Relaxed crystal structures

Mn3FeGe4 (R3), relaxed in PBE:
{"group": "R3", "cell": {"a": 6.709, "c": 8.174}, "sites": [["Fe", "3a", 0, 0, 0.134], ["Mn", "9b", 0.3495, 0.4263, 0.2882], ["Ge", "3a", 0, 0, 0.8448], ["Ge", "9b", 0.9564, 0.2272, 0.3854]]}
